Relaxed surfaces of Co7NiSi16 (Fm-3m)

Miller indices refer to the conventional cell with roughly a = 10.7 Å. A slab's termination, or an adsorbate's site, needn't be the most stable one. Unless it was free, the lattice is the bulk crystal's, which may come from another functional.

A (111) slab with N added as an adsorbate (14 Co, 1 N, 2 Ni and 32 Si atoms), relaxed in RPBE with the first 24 atoms held:
49
Lattice="7.6303 0 0 -3.8152 6.6081 0 0 0 24.9298" pbc="T T F"
Si 0 0 5.888
Si -1.905 3.305 5.882
Si 1.905 3.305 5.882
Si 0 6.605 5.882
Co 1.908 1.102 6.557
Co 5.722 1.102 6.557
Co 0 4.405 6.555
Co 3.815 4.405 6.557
Si 0 2.205 7.315
Si 3.815 2.203 7.283
Si -1.906 5.506 7.315
Si 1.906 5.506 7.315
Si 1.887 1.089 8.865
Si 5.744 1.089 8.865
Si 0 4.405 8.869
Si 3.815 4.43 8.865
Co 0 2.203 9.652
Ni 3.815 2.203 9.652
Co -1.908 5.507 9.652
Co 1.908 5.507 9.652
Si 0 0 10.436
Si -1.887 3.316 10.44
Si 1.887 3.316 10.44
Si 0 6.584 10.44
Si 0.001 2.21 11.998
Si 3.797 2.192 12.044
Si -1.901 5.504 11.998
Si 1.915 5.511 12
Co 0.004 0.002 12.734
Co 5.72 3.302 12.737
Co 1.881 3.33 12.781
Co 0.009 6.572 12.781
Si 1.92 1.109 13.516
Si 5.719 1.099 13.534
Si 3.811 4.403 13.534
Si -0.025 4.391 13.604
Si 0.02 0.011 15.012
Si 5.706 3.294 15.035
Si 1.877 3.322 15.135
Si 0 6.573 15.135
Co 2.009 1.16 15.807
Co 5.755 1.093 15.863
Co 3.824 4.438 15.863
Ni -0.072 4.364 16.087
Si 3.901 2.252 16.415
Si 1.96 5.537 16.571
Si 0.047 1.848 16.911
Si -2.192 5.725 16.911
N 1.227 0.708 17.599

A (111) slab (14 Co, 2 Ni and 32 Si atoms), relaxed in RPBE with the first 24 atoms held:
48
Lattice="7.6303 0 0 -3.8152 6.6081 0 0 0 24.9298" pbc="T T F"
Si 0 2.162 5.879
Si 3.815 2.203 5.897
Si -1.943 5.527 5.879
Si 1.943 5.527 5.879
Ni 0 4.405 6.543
Co 1.911 1.103 6.563
Co 5.72 1.103 6.563
Co 3.815 4.402 6.563
Si 0 0 7.337
Si 3.815 0.015 7.334
Si 1.921 3.296 7.334
Si 5.709 3.296 7.334
Si 1.904 1.099 8.885
Si 5.726 1.099 8.885
Si 0 4.405 8.909
Si 3.815 4.41 8.885
Co 0 0 9.662
Co 3.815 0 9.662
Co -1.908 3.304 9.662
Co 1.908 3.304 9.662
Si 0 2.198 10.44
Si 3.815 2.203 10.415
Si -1.911 5.509 10.44
Si 1.911 5.509 10.44
Si 7.629 0.001 12.013
Si -1.888 3.317 12.009
Si 1.885 3.317 12.008
Si -0.001 6.584 12.008
Co -0.002 2.203 12.767
Ni 3.813 2.204 12.768
Co -1.91 5.508 12.766
Co 1.907 5.507 12.766
Si 1.883 1.09 13.548
Si 5.743 1.089 13.548
Si -0.002 4.406 13.543
Si 3.813 4.432 13.548
Si -0.005 2.207 15.11
Si 3.81 2.205 15.142
Si -1.911 5.508 15.109
Si 1.901 5.508 15.109
Co 1.903 1.104 15.859
Co 5.716 1.104 15.858
Co -0.005 4.408 15.86
Co 3.81 4.407 15.859
Si 7.625 0.002 16.522
Si -1.91 3.308 16.527
Si 1.9 3.308 16.527
Si -0.005 6.607 16.527

A (111) slab with O added as an adsorbate (14 Co, 2 Ni, 1 O and 32 Si atoms), relaxed in RPBE with the first 24 atoms held:
49
Lattice="7.6303 0 0 -3.8152 6.6081 0 0 0 24.9298" pbc="T T F"
Si 0 2.162 5.879
Si 3.815 2.203 5.897
Si -1.943 5.527 5.879
Si 1.943 5.527 5.879
Ni 0 4.405 6.543
Co 1.911 1.103 6.563
Co 5.72 1.103 6.563
Co 3.815 4.402 6.563
Si 0 0 7.337
Si 3.815 0.015 7.334
Si 1.921 3.296 7.334
Si 5.709 3.296 7.334
Si 1.904 1.099 8.885
Si 5.726 1.099 8.885
Si 0 4.405 8.909
Si 3.815 4.41 8.885
Co 0 0 9.662
Co 3.815 0 9.662
Co -1.908 3.304 9.662
Co 1.908 3.304 9.662
Si 0 2.198 10.44
Si 3.815 2.203 10.415
Si -1.911 5.509 10.44
Si 1.911 5.509 10.44
Si 7.626 0.002 12.001
Si -1.886 3.312 12.002
Si 1.886 3.316 12.012
Si 0.004 6.585 12.002
Co -1.904 5.504 12.744
Co -0.013 2.198 12.782
Ni 3.828 2.195 12.774
Co 1.906 5.52 12.782
Si 1.888 1.085 13.518
Si 0.009 4.4 13.531
Si 3.82 4.431 13.518
Si 5.742 1.09 13.619
Si -1.886 5.495 15.049
Si 0.002 2.182 15.111
Si 1.926 5.515 15.111
Si 3.849 2.183 15.156
Co 1.905 1.085 15.823
Co 0.026 4.391 15.844
Co 3.828 4.416 15.823
Co 5.706 1.111 16.027
Si 1.929 3.292 16.461
Si -1.909 3.395 16.519
Si -0.08 6.564 16.519
Si -3.691 6.536 16.683
O 6.652 0.565 17.697

A (111) slab with O added as an adsorbate (14 Co, 2 Ni, 1 O and 32 Si atoms), relaxed in RPBE with the first 24 atoms held:
49
Lattice="7.6303 0 0 -3.8152 6.6081 0 0 0 24.9298" pbc="T T F"
Si 0 0 5.888
Si -1.905 3.305 5.882
Si 1.905 3.305 5.882
Si 0 6.605 5.882
Co 1.908 1.102 6.557
Co 5.722 1.102 6.557
Co 0 4.405 6.555
Co 3.815 4.405 6.557
Si 0 2.205 7.315
Si 3.815 2.203 7.283
Si -1.906 5.506 7.315
Si 1.906 5.506 7.315
Si 1.887 1.089 8.865
Si 5.744 1.089 8.865
Si 0 4.405 8.869
Si 3.815 4.43 8.865
Co 0 2.203 9.652
Ni 3.815 2.203 9.652
Co -1.908 5.507 9.652
Co 1.908 5.507 9.652
Si 0 0 10.436
Si -1.887 3.316 10.44
Si 1.887 3.316 10.44
Si 0 6.584 10.44
Si 0.004 2.193 12.004
Si 3.809 2.193 12.029
Si -1.914 5.509 12.001
Si 1.911 5.507 12.014
Co 5.721 3.296 12.736
Co 0.008 0.005 12.767
Co 1.907 3.287 12.76
Co -0.011 6.606 12.772
Si 5.721 1.085 13.526
Si 0 4.394 13.488
Si 3.812 4.403 13.51
Si 1.903 1.1 13.596
Si 5.703 3.27 15.034
Si 3.788 0.014 15.093
Si 1.912 3.27 15.102
Si -3.801 6.602 15.085
Ni -0.027 4.415 15.845
Co 3.822 4.401 15.831
Co 5.715 1.081 15.85
Co 1.903 1.135 16.014
Si -0.078 2.225 16.53
Si 3.878 2.252 16.528
Si 1.935 5.509 16.491
Si -1.959 5.401 16.68
O 1.899 0.046 17.712

A (111) slab with O added as an adsorbate (14 Co, 2 Ni, 1 O and 32 Si atoms), relaxed in RPBE with the first 24 atoms held:
49
Lattice="7.6303 0 0 -3.8152 6.6081 0 0 0 24.9298" pbc="T T F"
Si 0 0 5.888
Si -1.905 3.305 5.882
Si 1.905 3.305 5.882
Si 0 6.605 5.882
Co 1.908 1.102 6.557
Co 5.722 1.102 6.557
Co 0 4.405 6.555
Co 3.815 4.405 6.557
Si 0 2.205 7.315
Si 3.815 2.203 7.283
Si -1.906 5.506 7.315
Si 1.906 5.506 7.315
Si 1.887 1.089 8.865
Si 5.744 1.089 8.865
Si 0 4.405 8.869
Si 3.815 4.43 8.865
Co 0 2.203 9.652
Ni 3.815 2.203 9.652
Co -1.908 5.507 9.652
Co 1.908 5.507 9.652
Si 0 0 10.436
Si -1.887 3.316 10.44
Si 1.887 3.316 10.44
Si 0 6.584 10.44
Si -0.005 2.21 12.004
Si 3.807 2.208 12.038
Si -1.912 5.51 12
Si 1.899 5.508 12.004
Co 7.621 0.007 12.732
Co -1.906 3.312 12.765
Co 1.885 3.318 12.771
Co -0.005 6.604 12.765
Si 1.897 1.105 13.517
Si 5.71 1.11 13.526
Si 3.808 4.414 13.516
Si -0.008 4.411 13.58
Si 7.62 0.007 15.03
Si 3.802 0.009 15.084
Si 1.892 3.314 15.107
Si 5.71 3.313 15.084
Co 1.907 1.084 15.838
Co 5.702 1.114 15.849
Co 3.831 4.416 15.836
Ni 0.025 4.393 16.022
Si 0.012 2.076 16.537
Si 3.797 2.216 16.476
Si 2.026 5.562 16.537
Si -2.033 5.58 16.719
O -0.931 4.947 17.724
